Relaxed structures: Fd-3m Ge(110) on Pnma SnS(100)

3 cells of Ge(110) on 4 of SnS(100), with [1-10] along [010]; the film is strained by +4.3% and −1.0% in the plane and −1.1% along its normal. The learned potential PET-MAD placed the film on the substrate, for up to three pairs of terminations. DFT then relaxed up to 6 Å on each side of the interface, with the rest of the substrate held and the rest of the film rigid, and the same atoms of each slab alone.

The interface (Ge66H6S32Sn32), relaxed in r2SCAN+rVV10:
136
Lattice="3.9622 0 0 0 17.7036 0 0 0 57.6" pbc="T T F"
Sn 2.967 3.968 7.104
Sn 2.967 8.394 7.104
Sn 2.967 12.82 7.104
Sn 2.967 17.246 7.104
S 0.986 2.235 7.468
S 0.986 6.661 7.468
S 0.986 11.087 7.468
S 0.986 15.512 7.468
S 2.965 0.009 9.669
S 2.965 4.435 9.669
S 2.965 8.861 9.669
S 2.965 13.287 9.669
Sn 0.98 1.739 10.017
Sn 0.98 6.165 10.017
Sn 0.98 10.591 10.017
Sn 0.98 15.017 10.017
Sn 2.972 2.769 12.715
Sn 2.972 7.195 12.715
Sn 2.972 11.621 12.715
Sn 2.972 16.047 12.715
S 0.991 0.069 13.061
S 0.991 4.495 13.061
S 0.991 8.921 13.061
S 0.991 13.347 13.061
S 2.972 2.282 15.305
S 2.972 6.708 15.305
S 2.972 11.134 15.305
S 2.972 15.56 15.305
Sn 0.991 0.557 15.652
Sn 0.991 4.982 15.652
Sn 0.991 9.408 15.652
Sn 0.991 13.834 15.652
Sn 2.972 3.869 18.297
Sn 2.972 8.295 18.297
Sn 2.972 12.721 18.297
Sn 2.972 17.147 18.297
S 0.991 2.144 18.643
S 0.991 6.569 18.643
S 0.991 10.995 18.643
S 0.991 15.421 18.643
S 2.972 4.356 20.887
S 2.972 8.782 20.887
S 2.972 13.208 20.887
S 2.972 17.634 20.887
Sn 0.991 1.656 21.233
Sn 0.991 6.082 21.233
Sn 0.991 10.508 21.233
Sn 0.991 14.934 21.233
Sn 2.991 3.047 23.592
Sn 2.975 7.311 23.804
Sn 2.992 11.433 23.917
S 1.012 4.631 24.057
S 0.977 9.063 24.183
S 1.013 13.298 24.378
Sn 3.009 15.822 24.405
S 1.028 17.517 24.77
S 3.012 2.497 26.227
S 3.043 6.892 26.408
S 2.964 11.293 26.547
Sn 0.916 13.051 26.882
Sn 1.032 1.088 26.951
S 3.009 15.017 27.129
Sn 0.443 9.048 27.176
Sn 1.035 5.335 27.474
Ge 3.041 3.4 29.298
Ge 2.966 8.631 29.524
Ge 3.005 14.658 29.516
Ge 1.004 7.132 29.606
Ge 1.026 13.217 29.581
Ge 1.057 1.921 29.675
Ge 1.042 0.097 31.357
Ge 3.024 10.196 31.418
Ge 3.021 16.334 31.362
Ge 1.043 11.656 31.485
Ge 3.033 4.374 31.588
Ge 1.053 5.817 31.633
Ge 1.042 13.256 33.399
Ge 3.023 14.756 33.364
Ge 1.044 1.435 33.46
Ge 3.026 2.884 33.495
Ge 1.044 7.369 33.501
Ge 3.024 8.828 33.468
Ge 3.025 4.395 35.43
Ge 1.044 5.87 35.43
Ge 3.025 10.296 35.43
Ge 1.044 11.771 35.43
Ge 3.025 16.197 35.43
Ge 1.044 17.672 35.43
Ge 1.044 1.444 37.408
Ge 3.025 2.92 37.408
Ge 1.044 7.345 37.408
Ge 3.025 8.821 37.408
Ge 1.044 13.247 37.408
Ge 3.025 14.722 37.408
Ge 3.025 4.395 39.385
Ge 1.044 5.87 39.385
Ge 3.025 10.296 39.385
Ge 1.044 11.771 39.385
Ge 3.025 16.197 39.385
Ge 1.044 17.672 39.385
Ge 1.044 1.444 41.362
Ge 3.025 2.92 41.362
Ge 1.044 7.345 41.362
Ge 3.025 8.821 41.362
Ge 1.044 13.247 41.362
Ge 3.025 14.722 41.362
Ge 3.025 4.395 43.34
Ge 1.044 5.87 43.34
Ge 3.025 10.296 43.34
Ge 1.044 11.771 43.34
Ge 3.025 16.197 43.34
Ge 1.044 17.672 43.34
Ge 1.046 1.444 45.316
Ge 3.028 2.921 45.316
Ge 1.046 7.345 45.316
Ge 3.028 8.822 45.316
Ge 1.046 13.246 45.316
Ge 3.028 14.723 45.316
Ge 3.029 4.401 47.291
Ge 1.049 5.867 47.292
Ge 3.029 10.302 47.291
Ge 1.049 11.768 47.292
Ge 3.029 16.203 47.291
Ge 1.049 17.669 47.292
Ge 1.048 1.479 49.213
Ge 3.029 2.89 49.212
Ge 1.048 7.38 49.213
Ge 3.029 8.791 49.212
Ge 1.048 13.281 49.213
Ge 3.029 14.692 49.212
H 1.054 0.629 50.497
H 3.027 3.734 50.5
H 1.054 6.53 50.497
H 3.027 9.635 50.5
H 1.054 12.432 50.497
H 3.027 15.536 50.5

The strained slab of Fd-3m Ge(110) alone (Ge66H6), relaxed in r2SCAN+rVV10:
72
Lattice="3.9622 0 0 0 17.7036 0 0 0 34.56" pbc="T T F"
Ge 1.039 1.31 6.677
Ge 1.04 7.21 6.676
Ge 1.039 13.112 6.678
Ge 3.021 2.548 7.435
Ge 3.021 8.448 7.435
Ge 3.021 14.35 7.436
Ge 1.042 0.041 8.859
Ge 3.023 4.482 8.885
Ge 1.042 5.942 8.859
Ge 3.023 10.383 8.885
Ge 1.042 11.843 8.859
Ge 3.023 16.285 8.886
Ge 1.043 1.47 10.869
Ge 3.024 2.947 10.872
Ge 1.043 7.371 10.868
Ge 3.024 8.848 10.872
Ge 1.043 13.272 10.868
Ge 3.024 14.749 10.872
Ge 1.044 0.007 12.858
Ge 3.025 4.433 12.858
Ge 1.044 5.908 12.858
Ge 3.025 10.334 12.858
Ge 1.044 11.809 12.858
Ge 3.025 16.235 12.858
Ge 1.044 1.482 14.836
Ge 3.025 2.957 14.836
Ge 1.044 7.383 14.836
Ge 3.025 8.858 14.836
Ge 1.044 13.284 14.836
Ge 3.025 14.76 14.836
Ge 1.044 0.007 16.813
Ge 3.025 4.433 16.813
Ge 1.044 5.908 16.813
Ge 3.025 10.334 16.813
Ge 1.044 11.809 16.813
Ge 3.025 16.235 16.813
Ge 1.044 1.482 18.79
Ge 3.025 2.957 18.79
Ge 1.044 7.383 18.79
Ge 3.025 8.858 18.79
Ge 1.044 13.284 18.79
Ge 3.025 14.76 18.79
Ge 1.044 0.007 20.768
Ge 3.025 4.433 20.768
Ge 1.044 5.908 20.768
Ge 3.025 10.334 20.768
Ge 1.044 11.809 20.768
Ge 3.025 16.235 20.768
Ge 1.047 1.481 22.744
Ge 3.028 2.959 22.744
Ge 1.047 7.382 22.744
Ge 3.028 8.86 22.744
Ge 1.047 13.284 22.744
Ge 3.028 14.761 22.744
Ge 1.049 0.003 24.72
Ge 3.03 4.439 24.719
Ge 1.049 5.904 24.72
Ge 3.03 10.34 24.719
Ge 1.049 11.805 24.72
Ge 3.03 16.241 24.719
Ge 1.048 1.516 26.641
Ge 3.03 2.928 26.64
Ge 1.048 7.418 26.641
Ge 3.03 8.829 26.64
Ge 1.048 13.319 26.641
Ge 3.03 14.73 26.64
H 1.055 0.667 27.925
H 3.028 3.771 27.929
H 1.055 6.568 27.925
H 3.028 9.673 27.929
H 1.055 12.469 27.925
H 3.028 15.574 27.929
